Relaxed structures from a DFT study of N2 adsorbed on bare Si(100), with buckled dimers (p(2×2))

They can include metastable forms and reference structures, such as a clean host or a free molecule. Learned potentials proposed many of the starting structures, and made any amorphous part.

A slab (H16N2Si56), relaxed in r2SCAN+rVV10 with the first 32 atoms held:
74
Lattice="10.8715 0 0 0 10.8715 0 0 0 26" pbc="T T F"
H 0.814 0.797 5.007
H 6.227 0.815 5
H 1.92 1.904 5.007
H 7.338 1.927 5
H 3.515 3.532 5.007
H 8.969 3.509 5
H 4.622 4.638 5.007
H 10.08 4.62 5
H 6.25 6.233 5.007
H 0.791 6.251 5
H 7.356 7.339 5.007
H 1.903 7.362 5
H 3.533 8.945 5
H 8.951 8.968 5.007
H 4.644 10.056 5
H 10.057 10.074 5.007
Si 0 0 5.929
Si 5.436 0 5.929
Si 2.718 2.718 5.929
Si 8.154 2.718 5.929
Si 0 5.436 5.929
Si 5.436 5.436 5.929
Si 2.718 8.154 5.929
Si 8.154 8.154 5.929
Si 4.077 1.359 7.287
Si 9.513 1.359 7.287
Si 1.359 4.077 7.287
Si 6.795 4.077 7.287
Si 4.077 6.795 7.287
Si 9.513 6.795 7.287
Si 1.359 9.513 7.287
Si 6.795 9.513 7.287
Si 8.144 0.011 8.645
Si 5.485 2.669 8.639
Si 10.827 2.763 8.645
Si 2.707 5.447 8.643
Si 8.166 5.426 8.645
Si 0.044 8.11 8.642
Si 5.391 8.198 8.645
Si 2.728 10.859 8.645
Si 1.338 1.378 9.904
Si 4.101 4.054 9.892
Si 6.777 6.817 9.903
Si 9.534 9.492 9.904
Si 6.817 1.338 10.101
Si 9.491 4.097 10.102
Si 1.378 6.776 10.097
Si 4.057 9.535 10.102
Si 10.868 0.002 11.232
Si 2.722 2.715 11.215
Si 5.44 5.432 11.215
Si 8.152 8.158 11.232
Si 5.431 0.009 11.51
Si 8.146 2.724 11.51
Si -0.001 5.441 11.507
Si 2.713 8.155 11.506
Si 1.373 3.914 12.719
Si 4.241 6.782 12.718
Si 9.659 1.367 12.764
Si 4.08 1.529 12.764
Si 6.625 4.074 12.764
Si 9.51 6.947 12.764
Si 6.788 9.367 12.764
Si 1.208 9.516 12.764
Si 2.023 0.71 13.478
Si 7.445 6.132 13.479
Si 8.848 10.178 13.504
Si 3.364 4.791 13.657
Si 0.457 2.284 14.196
Si 5.87 7.698 14.196
Si 10.423 8.603 14.215
Si 5.01 3.144 14.278
N 2.746 5.416 15.343
N 2.359 5.811 16.3

A slab (H16N2Si56), relaxed in r2SCAN+rVV10 with the first 32 atoms held:
74
Lattice="10.8715 0 0 0 10.8715 0 0 0 26" pbc="T T F"
H 0.814 0.797 5.007
H 6.227 0.815 5
H 1.92 1.904 5.007
H 7.338 1.927 5
H 3.515 3.532 5.007
H 8.969 3.509 5
H 4.622 4.638 5.007
H 10.08 4.62 5
H 6.25 6.233 5.007
H 0.791 6.251 5
H 7.356 7.339 5.007
H 1.903 7.362 5
H 3.533 8.945 5
H 8.951 8.968 5.007
H 4.644 10.056 5
H 10.057 10.074 5.007
Si 0 0 5.929
Si 5.436 0 5.929
Si 2.718 2.718 5.929
Si 8.154 2.718 5.929
Si 0 5.436 5.929
Si 5.436 5.436 5.929
Si 2.718 8.154 5.929
Si 8.154 8.154 5.929
Si 4.077 1.359 7.287
Si 9.513 1.359 7.287
Si 1.359 4.077 7.287
Si 6.795 4.077 7.287
Si 4.077 6.795 7.287
Si 9.513 6.795 7.287
Si 1.359 9.513 7.287
Si 6.795 9.513 7.287
Si 8.145 0.01 8.645
Si 5.483 2.671 8.643
Si 10.825 2.765 8.642
Si 2.709 5.444 8.645
Si 8.163 5.427 8.645
Si 0.048 8.106 8.642
Si 5.388 8.202 8.641
Si 2.727 10.863 8.645
Si 1.335 1.383 9.901
Si 4.101 4.053 9.901
Si 6.769 6.82 9.897
Si 9.537 9.489 9.899
Si 6.817 1.336 10.101
Si 9.492 4.098 10.1
Si 1.383 6.772 10.101
Si 4.055 9.535 10.101
Si 2.718 2.717 11.229
Si 5.436 5.436 11.225
Si 8.152 8.156 11.222
Si 0.001 10.87 11.226
Si 8.155 2.718 11.507
Si 0.001 5.434 11.508
Si 2.721 8.152 11.509
Si 5.437 10.87 11.509
Si 9.51 6.948 12.749
Si 9.663 1.357 12.76
Si 4.082 1.511 12.763
Si 1.359 3.927 12.764
Si 6.646 4.08 12.754
Si 4.234 6.798 12.763
Si 6.79 9.356 12.762
Si 1.21 9.509 12.76
Si 2.022 0.697 13.493
Si 3.421 4.738 13.493
Si 7.455 6.136 13.501
Si 8.85 10.167 13.49
Si 0.448 2.267 14.214
Si 4.996 3.168 14.215
Si 5.877 7.713 14.236
Si 10.424 8.594 14.211
N 8.815 5.228 16.048
N 9.761 5.259 16.594

A slab (H16N2Si56), relaxed in r2SCAN+rVV10 with the first 32 atoms held:
74
Lattice="10.8715 0 0 0 10.8715 0 0 0 26" pbc="T T F"
H 0.814 0.797 5.007
H 6.227 0.815 5
H 1.92 1.904 5.007
H 7.338 1.927 5
H 3.515 3.532 5.007
H 8.969 3.509 5
H 4.622 4.638 5.007
H 10.08 4.62 5
H 6.25 6.233 5.007
H 0.791 6.251 5
H 7.356 7.339 5.007
H 1.903 7.362 5
H 3.533 8.945 5
H 8.951 8.968 5.007
H 4.644 10.056 5
H 10.057 10.074 5.007
Si 0 0 5.929
Si 5.436 0 5.929
Si 2.718 2.718 5.929
Si 8.154 2.718 5.929
Si 0 5.436 5.929
Si 5.436 5.436 5.929
Si 2.718 8.154 5.929
Si 8.154 8.154 5.929
Si 4.077 1.359 7.287
Si 9.513 1.359 7.287
Si 1.359 4.077 7.287
Si 6.795 4.077 7.287
Si 4.077 6.795 7.287
Si 9.513 6.795 7.287
Si 1.359 9.513 7.287
Si 6.795 9.513 7.287
Si 8.145 0.009 8.645
Si 5.484 2.67 8.641
Si 10.824 2.766 8.642
Si 2.709 5.445 8.645
Si 8.163 5.427 8.645
Si 0.047 8.107 8.642
Si 5.389 8.201 8.643
Si 2.727 10.862 8.645
Si 1.336 1.383 9.899
Si 4.103 4.052 9.897
Si 6.772 6.819 9.901
Si 9.537 9.489 9.901
Si 6.817 1.337 10.101
Si 9.489 4.099 10.101
Si 1.381 6.773 10.099
Si 4.055 9.535 10.101
Si 0 0.001 11.226
Si 2.721 2.716 11.223
Si 5.436 5.436 11.224
Si 8.154 8.154 11.229
Si 5.435 0.001 11.509
Si 8.15 2.72 11.509
Si -0.001 5.437 11.507
Si 2.717 8.154 11.507
Si 1.361 3.924 12.75
Si 9.661 1.361 12.76
Si 4.082 1.516 12.763
Si 6.637 4.074 12.763
Si 4.226 6.791 12.754
Si 9.513 6.945 12.763
Si 6.79 9.361 12.763
Si 1.209 9.514 12.76
Si 2.022 0.703 13.49
Si 3.415 4.736 13.502
Si 7.451 6.133 13.492
Si 8.85 10.173 13.494
Si 0.447 2.276 14.21
Si 4.994 3.159 14.237
Si 5.876 7.703 14.214
Si 10.425 8.603 14.215
N 2.069 5.599 16.055
N 1.157 5.446 16.638
